Relaxed point defects in Sc2GeS4 (Pnma)

Each is one defect in a periodic cell, named by the atoms that it adds and removes. Nearby atoms may have rearranged, and its site needn't be the most stable one. Unless it was free, the lattice is the bulk crystal's, which may come from another functional.

W in place of one Sc atom (Ge12S48Sc23W, charge +3), loosely relaxed in r2SCAN:
84
Lattice="0 -11.1556 0 -11.8687 0 0 0 0 -13.4515" pbc="T T T"
S -4.481 -8.373 -12.996
S -4.467 -4.649 -13.01
S -4.481 -0.929 -12.998
S -0.986 -8.367 -12.444
S -0.96 -4.651 -12.441
S -0.981 -0.923 -12.444
Sc -6.915 -8.363 -12.31
Sc -6.901 -4.648 -12.309
Sc -6.916 -0.935 -12.312
Sc -10.889 -6.521 -11.886
Sc -10.891 -2.789 -11.892
Sc -10.912 -10.229 -11.849
Ge -2.329 -10.208 -11.167
S -9.347 -8.376 -11.225
S -9.339 -4.653 -11.239
S -9.351 -0.931 -11.232
Ge -2.298 -6.497 -11.147
Ge -2.3 -2.77 -11.144
S -6.385 -10.226 -10.494
S -6.349 -6.507 -10.499
S -6.35 -2.789 -10.5
S -0.436 -10.228 -9.651
S -0.39 -6.516 -9.667
S -0.389 -2.782 -9.669
Ge -8.248 -10.208 -9.081
Ge -8.22 -6.47 -9.083
Ge -8.224 -2.807 -9.09
S -3.409 -8.399 -8.886
S -3.389 -4.651 -8.911
S -3.411 -0.906 -8.891
Sc -5.053 -10.229 -8.305
Sc -4.989 -6.491 -8.325
Sc -4.991 -2.809 -8.326
Sc -1.036 -8.324 -7.968
Sc -1.037 -0.979 -7.972
Sc -0.953 -4.649 -7.877
S -6.946 -8.363 -7.74
S -6.911 -4.644 -7.744
S -6.94 -0.93 -7.74
S -10.385 -8.542 -7.07
S -10.404 -4.651 -7.114
S -10.387 -0.759 -7.065
S -1.402 -6.558 -6.282
S -1.4 -2.743 -6.278
S -1.32 -10.233 -6.109
W -10.959 -10.226 -5.677
S -4.984 -10.229 -5.712
S -4.976 -6.52 -5.721
S -4.967 -2.786 -5.72
Sc -10.894 -6.468 -5.47
Sc -10.893 -2.834 -5.468
Sc -6.89 -8.359 -5.136
Sc -6.888 -4.648 -5.125
Sc -6.888 -0.939 -5.14
S -8.604 -10.23 -4.638
S -8.47 -6.516 -4.496
S -8.468 -2.779 -4.489
Ge -3.67 -8.348 -4.385
Ge -3.644 -4.649 -4.407
Ge -3.665 -0.952 -4.394
S -11.384 -8.493 -3.837
S -11.385 -0.813 -3.834
S -11.441 -4.652 -3.748
S -5.539 -8.375 -2.96
S -5.508 -4.651 -2.967
S -5.533 -0.925 -2.965
Ge -9.509 -8.404 -2.265
S -2.513 -6.518 -2.253
Ge -9.508 -4.649 -2.298
S -2.512 -2.778 -2.258
Ge -9.497 -0.904 -2.284
S -2.511 -10.226 -2.241
Sc -0.959 -8.377 -1.601
Sc -0.984 -4.646 -1.591
Sc -0.956 -0.918 -1.605
Sc -4.955 -10.23 -1.158
Sc -4.953 -6.511 -1.162
Sc -4.951 -2.79 -1.166
S -10.877 -6.557 -1.062
S -10.878 -2.756 -1.064
S -10.886 -10.229 -1.007
S -7.398 -10.227 -0.475
S -7.395 -6.508 -0.469
S -7.393 -2.791 -0.473

W in place of one Sc atom (Ge12S48Sc23W, charge +1, atomic moments summing to 1.7 μB), loosely relaxed in r2SCAN:
84
Lattice="0 -11.1556 0 -11.8687 0 0 0 0 -13.4515" pbc="T T T"
S -4.484 -8.372 -13.014
S -4.478 -4.648 -13.023
S -4.484 -0.93 -13.013
S -0.983 -8.368 -12.441
S -0.961 -4.65 -12.445
S -0.98 -0.926 -12.438
Sc -6.91 -8.365 -12.307
Sc -6.902 -4.648 -12.313
Sc -6.911 -0.933 -12.308
Sc -10.911 -6.516 -11.861
Sc -10.912 -2.794 -11.866
Sc -10.918 -10.229 -11.839
S -9.346 -8.37 -11.246
S -9.342 -4.654 -11.247
S -9.349 -0.935 -11.248
Ge -2.311 -10.212 -11.125
Ge -2.293 -6.506 -11.125
Ge -2.294 -2.775 -11.122
S -6.373 -10.226 -10.496
S -6.354 -6.504 -10.502
S -6.356 -2.791 -10.502
S -0.425 -10.227 -9.652
S -0.406 -6.518 -9.674
S -0.405 -2.779 -9.674
Ge -8.219 -6.479 -9.062
Ge -8.226 -2.793 -9.068
Ge -8.228 -10.209 -9.041
S -3.404 -8.378 -8.923
S -3.397 -4.653 -8.926
S -3.405 -0.923 -8.923
Sc -4.999 -10.227 -8.333
Sc -4.976 -6.509 -8.336
Sc -4.977 -2.794 -8.338
Sc -0.986 -8.375 -7.865
Sc -0.958 -4.65 -7.887
Sc -0.984 -0.924 -7.864
S -6.916 -8.361 -7.742
S -6.916 -4.645 -7.748
S -6.915 -0.931 -7.747
S -10.414 -8.474 -7.079
S -10.409 -4.65 -7.132
S -10.416 -0.825 -7.076
S -1.431 -6.516 -6.264
S -1.427 -2.785 -6.261
S -1.41 -10.228 -6.203
S -4.975 -10.231 -5.724
S -4.97 -6.509 -5.732
S -4.969 -2.795 -5.734
W -10.912 -10.224 -5.582
Sc -10.904 -6.498 -5.51
Sc -10.9 -2.801 -5.509
Sc -6.901 -8.359 -5.133
Sc -6.895 -4.65 -5.126
Sc -6.9 -0.939 -5.138
S -8.531 -10.23 -4.636
S -8.469 -6.507 -4.491
S -8.467 -2.79 -4.484
Ge -3.647 -8.364 -4.425
Ge -3.641 -4.649 -4.436
Ge -3.645 -0.938 -4.429
S -11.416 -8.475 -3.806
S -11.44 -4.652 -3.754
S -11.419 -0.828 -3.806
S -5.526 -8.374 -2.974
S -5.506 -4.65 -2.976
S -5.526 -0.926 -2.977
Ge -9.532 -8.399 -2.281
Ge -9.537 -4.651 -2.301
Ge -9.523 -0.906 -2.308
S -2.516 -10.226 -2.231
S -2.516 -6.513 -2.238
S -2.511 -2.784 -2.239
Sc -0.96 -8.374 -1.604
Sc -0.968 -4.647 -1.596
Sc -0.956 -0.922 -1.603
Sc -4.963 -10.23 -1.172
Sc -4.958 -6.512 -1.174
Sc -4.956 -2.787 -1.177
S -10.892 -10.229 -1
S -10.884 -6.545 -1.045
S -10.886 -2.765 -1.047
S -7.392 -10.228 -0.466
S -7.39 -6.51 -0.466
S -7.387 -2.789 -0.47

W in place of one Sc atom (Ge12S48Sc23W, charge -1, atomic moments summing to 1.7 μB), relaxed in r2SCAN:
84
Lattice="0 -11.1556 0 -11.8687 0 0 0 0 -13.4515" pbc="T T T"
S -4.502 -0.96 -12.972
S -4.508 -8.402 -12.933
S -4.509 -4.679 -12.944
S -0.974 -4.663 -12.451
S -1.028 -0.88 -12.484
S -1.095 -8.358 -12.352
Sc -6.948 -8.414 -12.334
Sc -6.982 -4.674 -12.289
Sc -6.948 -0.947 -12.344
W -11.291 -10.157 -12.065
Sc -11.014 -6.533 -11.872
Sc -11.039 -2.756 -11.864
S -9.508 -0.73 -11.471
S -9.492 -8.547 -11.436
S -9.443 -4.64 -11.323
Ge -2.406 -6.141 -11.045
Ge -2.489 -2.315 -10.989
Ge -2.513 -9.813 -10.929
S -6.571 -10.264 -10.525
S -6.451 -6.555 -10.496
S -6.464 -2.797 -10.505
Ge -8.847 -10.28 -9.702
S -0.45 -10.153 -9.748
S -0.47 -6.446 -9.667
S -0.497 -2.708 -9.688
S -3.491 -8.463 -8.871
Ge -8.247 -6.546 -8.925
S -3.428 -4.677 -8.943
Ge -8.282 -2.8 -8.933
S -3.474 -0.952 -8.931
Sc -5.249 -10.278 -8.323
Sc -5.041 -6.551 -8.314
Sc -5.062 -2.829 -8.344
Sc -0.967 -8.348 -7.9
Sc -0.969 -4.612 -7.882
Sc -0.947 -0.877 -7.902
S -6.881 -8.298 -7.681
S -6.992 -4.667 -7.732
S -6.923 -1.1 -7.704
S -10.407 -8.335 -7.204
S -10.419 -4.634 -7.177
S -10.397 -0.918 -7.186
S -1.403 -10.199 -6.277
S -1.429 -6.483 -6.277
S -1.431 -2.741 -6.282
S -4.969 -10.374 -5.78
S -4.927 -6.423 -5.74
S -4.891 -2.86 -5.719
Sc -10.824 -10.193 -5.581
Sc -10.873 -6.509 -5.567
Sc -10.877 -2.77 -5.565
Sc -6.636 -8.403 -5.134
Sc -6.82 -4.713 -5.096
Sc -6.853 -0.945 -5.124
S -8.362 -10.188 -4.541
S -8.38 -6.597 -4.504
Ge -3.602 -4.697 -4.508
S -8.425 -2.857 -4.532
Ge -3.635 -0.964 -4.525
S -11.389 -8.363 -3.771
Ge -3.055 -8.363 -3.795
S -11.392 -4.646 -3.771
S -11.357 -0.902 -3.776
S -5.429 -0.97 -2.959
S -5.297 -8.394 -2.929
S -5.423 -4.696 -2.943
Ge -9.402 -8.275 -2.486
Ge -9.46 -4.537 -2.393
Ge -9.492 -0.932 -2.273
S -2.432 -10.184 -2.122
S -2.418 -6.669 -2.073
S -2.436 -2.842 -2.129
Sc -0.858 -4.714 -1.578
Sc -0.848 -0.983 -1.607
Sc -0.632 -8.493 -1.348
Sc -4.917 -10.252 -1.137
Sc -4.926 -6.542 -1.111
Sc -4.9 -2.835 -1.147
S -10.782 -10.319 -0.971
S -10.79 -6.544 -1.002
S -10.831 -2.803 -1.016
S -7.352 -10.254 -0.529
S -7.363 -6.535 -0.482
S -7.358 -2.824 -0.494

W in place of one Sc atom (Ge12S48Sc23W, charge -3), relaxed in r2SCAN:
84
Lattice="0 -11.1556 0 -11.8687 0 0 0 0 -13.4515" pbc="T T T"
S -4.513 -4.646 -12.954
S -4.552 -8.356 -12.949
S -4.542 -0.919 -12.938
S -0.961 -4.671 -12.485
S -1.187 -8.201 -12.45
Sc -6.989 -8.385 -12.336
Sc -6.976 -4.638 -12.291
S -1.108 -0.981 -12.348
Sc -6.998 -0.897 -12.315
W -11.464 -10.136 -12.201
Sc -11.085 -6.655 -11.944
Sc -11.103 -2.718 -11.831
S -9.559 -8.61 -11.554
S -9.586 -0.693 -11.557
Ge -2.2 -10.105 -11.153
S -9.421 -4.696 -11.224
Ge -2.319 -6.259 -11.108
Ge -2.627 -2.363 -10.767
S -6.596 -10.214 -10.519
S -6.533 -6.506 -10.532
S -6.47 -2.738 -10.502
Ge -8.905 -10.204 -9.797
S -0.347 -10.175 -9.728
S -0.45 -6.468 -9.652
S -0.539 -2.761 -9.627
Ge -8.555 -6.184 -9.296
Ge -8.272 -2.638 -8.915
S -3.479 -0.946 -8.851
S -3.538 -8.384 -8.813
S -3.5 -4.658 -8.831
Sc -5.146 -6.557 -8.312
Sc -5.099 -2.811 -8.274
Sc -5.271 -10.143 -8.243
Sc -1.024 -8.372 -7.906
Sc -0.957 -0.895 -7.878
S -7.092 -4.601 -7.815
Sc -1.032 -4.637 -7.845
S -6.933 -8.283 -7.689
S -6.909 -1.019 -7.679
S -10.441 -8.359 -7.201
S -10.455 -4.649 -7.182
S -10.402 -0.937 -7.173
S -1.398 -10.219 -6.265
S -1.451 -6.519 -6.247
S -1.424 -2.753 -6.234
S -4.943 -10.272 -5.745
S -4.955 -6.391 -5.746
S -4.921 -2.878 -5.715
Sc -10.82 -10.221 -5.567
Sc -10.893 -6.54 -5.579
Sc -10.857 -2.773 -5.541
Sc -6.596 -8.412 -5.219
Sc -6.806 -4.614 -5.192
Sc -6.669 -0.909 -5.131
S -8.375 -2.771 -4.581
S -8.327 -10.182 -4.549
S -8.41 -6.49 -4.524
Ge -3.651 -4.662 -4.525
S -11.375 -8.414 -3.78
Ge -3.103 -8.302 -3.817
S -11.326 -4.682 -3.77
Ge -3.134 -1.007 -3.849
S -11.397 -0.94 -3.748
S -5.319 -8.354 -2.929
S -5.456 -4.645 -2.945
S -5.329 -0.945 -2.906
Ge -9.255 -5.016 -2.594
Ge -9.376 -8.593 -2.507
Ge -9.507 -1.13 -2.32
S -2.459 -10.224 -2.129
S -2.407 -6.627 -2.072
S -2.424 -2.694 -2.092
Sc -0.765 -4.674 -1.575
Sc -0.585 -8.506 -1.349
Sc -0.67 -0.822 -1.319
Sc -4.947 -10.215 -1.112
S -10.753 -6.546 -1.053
Sc -4.931 -6.505 -1.135
Sc -4.934 -2.79 -1.114
S -10.705 -10.276 -1.022
S -10.854 -2.761 -0.937
S -7.371 -10.226 -0.538
S -7.375 -6.491 -0.501
S -7.383 -2.789 -0.473

W in place of one Sc atom (Ge12S48Sc23W, charge -2, atomic moments summing to 0.9 μB), relaxed in r2SCAN:
84
Lattice="0 -11.1556 0 -11.8687 0 0 0 0 -13.4515" pbc="T T T"
S -4.526 -8.378 -13.008
S -4.515 -4.65 -13.022
S -4.533 -0.941 -12.978
Sc -6.955 -8.371 -12.348
S -1.05 -8.327 -12.325
Sc -6.94 -4.66 -12.336
S -1.081 -4.622 -12.284
Sc -6.964 -0.941 -12.337
S -1.009 -0.933 -12.314
Sc -11.063 -10.208 -11.833
Sc -10.999 -6.489 -11.783
Sc -10.982 -2.778 -11.771
S -9.391 -8.41 -11.186
S -9.383 -4.641 -11.247
S -9.381 -0.865 -11.175
Ge -2.363 -6.338 -11.003
Ge -2.345 -2.652 -10.993
Ge -2.429 -10.007 -10.895
S -6.413 -10.231 -10.556
S -6.388 -6.515 -10.549
S -6.389 -2.814 -10.534
S -0.458 -10.194 -9.579
S -0.444 -6.511 -9.584
S -0.441 -2.749 -9.571
Ge -8.427 -10.248 -9.32
Ge -8.232 -6.531 -9.04
Ge -8.204 -2.847 -9.009
S -3.392 -8.433 -8.89
S -3.387 -4.68 -8.929
S -3.414 -0.91 -8.9
Sc -5.009 -6.539 -8.387
Sc -5.097 -10.246 -8.323
Sc -4.994 -2.801 -8.348
S -6.899 -8.292 -7.833
S -6.927 -4.69 -7.795
Sc -0.949 -4.648 -7.804
S -6.838 -1.006 -7.797
Sc -0.981 -0.89 -7.757
Sc -0.909 -8.394 -7.739
S -10.422 -4.625 -7.102
S -10.408 -8.496 -6.979
S -10.455 -0.826 -7.042
S -1.407 -6.507 -6.192
S -1.464 -2.796 -6.219
S -1.359 -10.232 -6.081
S -4.914 -10.123 -5.788
S -4.872 -6.499 -5.777
S -4.917 -2.941 -5.794
Sc -10.821 -6.506 -5.493
Sc -10.889 -2.727 -5.463
W -10.81 -10.328 -5.217
S -8.299 -10.276 -5.219
Sc -6.806 -8.317 -5.231
Sc -6.856 -4.649 -5.161
Sc -6.572 -0.975 -5.214
S -8.342 -2.744 -4.77
S -8.395 -6.517 -4.565
Ge -3.634 -8.371 -4.482
Ge -3.623 -4.618 -4.497
S -11.538 -8.43 -3.804
S -11.846 -0.944 -3.808
Ge -2.972 -0.892 -3.799
S -11.43 -4.649 -3.687
Ge -9.469 -0.429 -3.366
S -5.495 -8.385 -2.992
S -5.476 -4.65 -2.985
S -5.349 -0.929 -2.966
Ge -9.577 -9.075 -2.661
S -2.479 -10.32 -2.074
S -2.497 -6.548 -2.112
Ge -9.633 -4.693 -2.114
S -2.491 -2.717 -2.106
Sc -0.854 -8.359 -1.499
Sc -0.943 -4.691 -1.476
Sc -0.686 -0.992 -1.405
Sc -4.992 -10.256 -1.168
Sc -4.96 -6.521 -1.193
Sc -5.002 -2.772 -1.176
S -10.989 -10.183 -0.902
S -10.972 -6.446 -0.889
S -10.943 -2.925 -0.858
S -7.422 -10.235 -0.482
S -7.405 -6.518 -0.496
S -7.425 -2.8 -0.481

W in place of one Sc atom (Ge12S48Sc23W, atomic moments summing to 2.5 μB), loosely relaxed in r2SCAN:
84
Lattice="0 -11.1556 0 -11.8687 0 0 0 0 -13.4515" pbc="T T T"
S -4.482 -8.372 -13.021
S -4.483 -4.648 -13.028
S -4.482 -0.93 -13.021
S -0.963 -4.649 -12.451
S -0.985 -8.368 -12.439
S -0.982 -0.928 -12.439
Sc -6.905 -8.368 -12.302
Sc -6.903 -4.649 -12.312
Sc -6.905 -0.928 -12.303
Sc -10.921 -2.793 -11.855
Sc -10.924 -10.231 -11.83
Sc -10.92 -6.513 -11.85
S -9.348 -8.371 -11.251
S -9.344 -4.653 -11.252
S -9.348 -0.936 -11.249
Ge -2.32 -10.206 -11.107
Ge -2.289 -6.505 -11.121
Ge -2.29 -2.768 -11.119
S -6.369 -10.224 -10.499
S -6.36 -6.504 -10.5
S -6.359 -2.79 -10.502
S -0.431 -10.226 -9.662
S -0.413 -6.518 -9.671
S -0.412 -2.776 -9.672
Ge -8.235 -2.78 -9.056
Ge -8.248 -10.206 -9.02
Ge -8.231 -6.485 -9.045
S -3.399 -8.376 -8.92
S -3.393 -4.653 -8.916
S -3.4 -0.926 -8.915
Sc -4.99 -10.228 -8.347
Sc -4.972 -6.511 -8.341
Sc -4.972 -2.793 -8.342
Sc -0.944 -4.649 -7.87
Sc -0.941 -8.399 -7.837
S -6.916 -4.646 -7.751
Sc -0.937 -0.902 -7.835
S -6.914 -8.359 -7.743
S -6.913 -0.931 -7.749
S -10.408 -8.457 -7.127
S -10.402 -4.65 -7.147
S -10.406 -0.843 -7.122
S -1.427 -6.521 -6.263
S -1.426 -2.779 -6.261
S -1.446 -10.228 -6.179
S -4.979 -10.233 -5.732
S -4.968 -6.512 -5.737
S -4.965 -2.796 -5.739
W -10.962 -10.225 -5.502
Sc -10.879 -6.543 -5.546
Sc -10.878 -2.76 -5.546
Sc -6.916 -8.373 -5.129
Sc -6.89 -4.647 -5.137
Sc -6.915 -0.929 -5.135
S -8.538 -10.232 -4.624
S -8.451 -6.501 -4.496
Ge -3.633 -4.65 -4.452
S -8.454 -2.796 -4.487
Ge -3.641 -8.373 -4.444
Ge -3.64 -0.932 -4.446
S -11.423 -8.419 -3.786
S -11.434 -4.653 -3.766
S -11.426 -0.882 -3.788
S -5.521 -8.375 -2.98
S -5.501 -4.651 -2.984
S -5.522 -0.926 -2.983
Ge -9.56 -8.392 -2.267
Ge -9.549 -4.658 -2.332
Ge -9.554 -0.92 -2.289
S -2.519 -10.227 -2.234
S -2.519 -6.51 -2.233
S -2.514 -2.788 -2.235
Sc -0.958 -8.371 -1.614
Sc -0.953 -4.648 -1.619
Sc -0.954 -0.927 -1.613
Sc -4.964 -10.23 -1.18
Sc -4.961 -6.513 -1.179
Sc -4.959 -2.787 -1.184
S -10.893 -10.228 -0.989
S -10.887 -6.54 -1.029
S -10.887 -2.772 -1.033
S -7.387 -10.227 -0.462
S -7.386 -6.511 -0.462
S -7.384 -2.787 -0.465

W in place of one Sc atom (Ge12S48Sc23W, charge +2, atomic moments summing to 0.9 μB), loosely relaxed in r2SCAN:
84
Lattice="0 -11.1556 0 -11.8687 0 0 0 0 -13.4515" pbc="T T T"
S -4.478 -8.373 -13.008
S -4.469 -4.648 -13.019
S -4.479 -0.928 -13.007
S -0.981 -8.362 -12.448
S -0.955 -4.644 -12.443
S -0.976 -0.921 -12.443
Sc -6.909 -8.363 -12.313
Sc -6.898 -4.649 -12.315
Sc -6.91 -0.933 -12.314
Sc -10.91 -10.227 -11.854
Sc -10.897 -6.515 -11.873
Sc -10.897 -2.786 -11.892
S -9.341 -8.371 -11.238
S -9.337 -4.647 -11.247
S -9.346 -0.931 -11.244
Ge -2.316 -10.181 -11.149
Ge -2.297 -6.485 -11.137
Ge -2.291 -2.754 -11.137
S -6.372 -10.224 -10.502
S -6.349 -6.504 -10.505
S -6.349 -2.789 -10.505
S -0.425 -10.225 -9.659
S -0.397 -6.508 -9.68
S -0.389 -2.771 -9.669
Ge -8.234 -10.194 -9.075
Ge -8.215 -6.482 -9.073
Ge -8.224 -2.808 -9.09
S -3.407 -8.387 -8.914
S -3.392 -4.644 -8.924
S -3.414 -0.91 -8.91
Sc -5.029 -10.214 -8.321
Sc -4.973 -6.502 -8.337
Sc -4.992 -2.804 -8.327
Sc -0.989 -8.348 -7.914
Sc -0.956 -4.654 -7.887
Sc -1.045 -0.951 -7.947
S -6.923 -8.357 -7.75
S -6.912 -4.645 -7.746
S -6.932 -0.927 -7.745
S -10.421 -8.503 -7.073
S -10.406 -4.641 -7.124
S -10.39 -0.793 -7.077
S -1.421 -6.531 -6.275
S -1.413 -2.757 -6.281
S -1.343 -10.226 -6.177
S -4.976 -10.228 -5.722
S -4.969 -6.513 -5.729
S -4.967 -2.788 -5.725
W -10.92 -10.295 -5.634
Sc -10.894 -6.502 -5.512
Sc -10.906 -2.836 -5.476
Sc -6.891 -8.352 -5.142
Sc -6.888 -4.647 -5.126
Sc -6.881 -0.934 -5.143
S -8.556 -10.224 -4.633
S -8.465 -6.507 -4.491
S -8.469 -2.774 -4.491
Ge -3.659 -8.353 -4.408
Ge -3.635 -4.649 -4.415
Ge -3.642 -0.946 -4.402
S -11.39 -8.494 -3.834
S -11.442 -4.665 -3.756
S -11.411 -0.827 -3.818
S -5.529 -8.372 -2.972
S -5.503 -4.65 -2.971
S -5.526 -0.925 -2.971
Ge -9.518 -8.399 -2.287
Ge -9.522 -4.65 -2.307
S -2.51 -2.781 -2.251
Ge -9.492 -0.908 -2.319
S -2.508 -10.228 -2.234
S -2.509 -6.517 -2.249
Sc -0.948 -8.379 -1.61
Sc -0.971 -4.645 -1.594
Sc -0.95 -0.921 -1.6
Sc -4.954 -10.23 -1.168
Sc -4.95 -6.512 -1.17
Sc -4.952 -2.787 -1.172
S -10.876 -6.551 -1.057
S -10.88 -2.766 -1.063
S -10.884 -10.229 -1.011
S -7.39 -10.227 -0.474
S -7.387 -6.509 -0.472
S -7.387 -2.789 -0.472

W in place of one Sc atom (Ge12S48Sc23W, charge +3), relaxed in HSE06:
84
Lattice="0 -11.1556 0 -11.8687 0 0 0 0 -13.4515" pbc="T T T"
S -4.483 -8.372 -12.994
S -4.468 -4.65 -13.006
S -4.484 -0.93 -12.995
S -0.975 -8.368 -12.437
S -0.946 -4.649 -12.431
S -0.971 -0.922 -12.438
Sc -6.918 -8.362 -12.311
Sc -6.903 -4.648 -12.31
Sc -6.921 -0.936 -12.313
Sc -10.914 -10.233 -11.858
Sc -10.891 -6.525 -11.893
Sc -10.893 -2.787 -11.898
Ge -2.337 -10.206 -11.163
S -9.349 -8.378 -11.212
S -9.344 -4.653 -11.228
S -9.353 -0.933 -11.216
Ge -2.307 -6.492 -11.142
Ge -2.31 -2.765 -11.135
S -6.382 -10.226 -10.496
S -6.347 -6.505 -10.503
S -6.349 -2.789 -10.503
S -0.391 -6.514 -9.67
S -0.388 -2.782 -9.671
S -0.439 -10.226 -9.65
Ge -8.249 -10.209 -9.097
Ge -8.227 -6.462 -9.105
Ge -8.233 -2.81 -9.109
S -3.408 -8.401 -8.897
S -3.387 -4.652 -8.923
S -3.411 -0.907 -8.903
Sc -5.06 -10.232 -8.295
Sc -4.996 -6.492 -8.317
Sc -4.998 -2.814 -8.317
Sc -1.043 -8.318 -7.984
Sc -1.044 -0.981 -7.986
Sc -0.949 -4.649 -7.88
S -6.937 -8.36 -7.75
S -6.904 -4.645 -7.749
S -6.932 -0.933 -7.748
S -10.375 -8.55 -7.065
S -10.407 -4.651 -7.1
S -10.377 -0.751 -7.06
S -1.391 -6.567 -6.288
S -1.391 -2.732 -6.287
S -1.322 -10.231 -6.096
W -10.97 -10.225 -5.702
S -4.998 -10.23 -5.7
S -4.986 -6.519 -5.714
S -4.979 -2.789 -5.711
Sc -10.893 -6.464 -5.454
Sc -10.893 -2.837 -5.453
Sc -6.887 -8.354 -5.146
Sc -6.881 -4.647 -5.132
Sc -6.886 -0.939 -5.148
S -8.617 -10.228 -4.627
S -8.471 -6.514 -4.483
S -8.471 -2.78 -4.477
Ge -3.665 -8.344 -4.367
Ge -3.633 -4.652 -4.39
Ge -3.664 -0.958 -4.375
S -11.375 -8.505 -3.842
S -11.376 -0.801 -3.84
S -11.44 -4.653 -3.738
S -5.544 -8.372 -2.959
S -5.507 -4.652 -2.964
S -5.54 -0.928 -2.961
S -2.51 -10.224 -2.256
Ge -9.495 -8.409 -2.277
S -2.51 -6.519 -2.263
Ge -9.496 -4.655 -2.302
S -2.51 -2.777 -2.266
Ge -9.488 -0.907 -2.292
Sc -0.953 -8.381 -1.599
Sc -0.984 -4.645 -1.578
Sc -0.952 -0.911 -1.603
Sc -4.952 -10.229 -1.157
Sc -4.951 -6.511 -1.16
Sc -4.951 -2.791 -1.162
S -10.89 -6.559 -1.07
S -10.892 -2.754 -1.073
S -10.893 -10.23 -1.015
S -7.395 -10.226 -0.476
S -7.391 -6.507 -0.47
S -7.392 -2.792 -0.473

W in place of one Sc atom (Ge12S48Sc23W, charge +2, atomic moments summing to 0.9 μB), relaxed in HSE06:
84
Lattice="0 -11.1556 0 -11.8687 0 0 0 0 -13.4515" pbc="T T T"
S -4.481 -8.371 -13.006
S -4.47 -4.648 -13.016
S -4.483 -0.93 -13.004
S -0.97 -8.366 -12.443
S -0.944 -4.639 -12.436
S -0.965 -0.921 -12.44
Sc -6.912 -8.362 -12.314
Sc -6.901 -4.648 -12.315
Sc -6.916 -0.932 -12.314
Sc -10.914 -10.23 -11.86
Sc -10.902 -6.518 -11.878
Sc -10.901 -2.784 -11.893
S -9.345 -8.373 -11.222
S -9.341 -4.647 -11.231
S -9.349 -0.932 -11.224
Ge -2.324 -10.18 -11.143
Ge -2.305 -6.479 -11.132
Ge -2.298 -2.747 -11.127
S -6.373 -10.222 -10.504
S -6.351 -6.503 -10.507
S -6.348 -2.788 -10.506
S -0.427 -10.223 -9.662
S -0.402 -6.506 -9.681
S -0.389 -2.757 -9.668
Ge -8.241 -10.189 -9.09
Ge -8.225 -6.475 -9.089
Ge -8.23 -2.809 -9.107
S -3.402 -8.388 -8.931
S -3.392 -4.643 -8.94
S -3.415 -0.909 -8.921
Sc -5.034 -10.215 -8.313
Sc -4.979 -6.502 -8.333
Sc -4.998 -2.806 -8.32
Sc -0.991 -8.345 -7.918
Sc -0.952 -4.646 -7.89
Sc -1.056 -0.937 -7.946
S -6.915 -8.354 -7.757
S -6.902 -4.645 -7.753
S -6.923 -0.925 -7.752
S -10.423 -8.52 -7.066
S -10.407 -4.642 -7.114
S -10.367 -0.798 -7.077
S -1.414 -6.528 -6.282
S -1.404 -2.744 -6.287
S -1.328 -10.219 -6.167
W -10.911 -10.317 -5.651
S -4.984 -10.225 -5.712
S -4.98 -6.512 -5.725
S -4.979 -2.79 -5.718
Sc -10.89 -6.516 -5.508
Sc -10.908 -2.848 -5.46
Sc -6.889 -8.347 -5.15
Sc -6.876 -0.931 -5.151
Sc -6.885 -4.644 -5.135
S -8.577 -10.221 -4.626
S -8.464 -6.505 -4.479
S -8.472 -2.772 -4.482
Ge -3.651 -8.349 -4.393
Ge -3.628 -4.654 -4.403
Ge -3.636 -0.948 -4.39
S -11.381 -8.509 -3.834
S -11.437 -4.675 -3.75
S -11.4 -0.817 -3.822
S -5.531 -8.372 -2.971
S -5.504 -4.65 -2.971
S -5.525 -0.925 -2.971
S -2.51 -10.228 -2.257
Ge -9.513 -8.404 -2.295
S -2.506 -6.518 -2.261
Ge -9.51 -4.661 -2.312
S -2.508 -2.78 -2.262
Ge -9.492 -0.916 -2.314
Sc -0.944 -8.384 -1.611
Sc -0.97 -4.646 -1.586
Sc -0.951 -0.915 -1.597
Sc -4.951 -10.229 -1.166
Sc -4.948 -6.511 -1.169
Sc -4.951 -2.788 -1.17
S -10.889 -6.554 -1.059
S -10.893 -2.766 -1.069
S -10.893 -10.234 -1.017
S -7.388 -10.226 -0.475
S -7.384 -6.507 -0.473
S -7.387 -2.79 -0.473
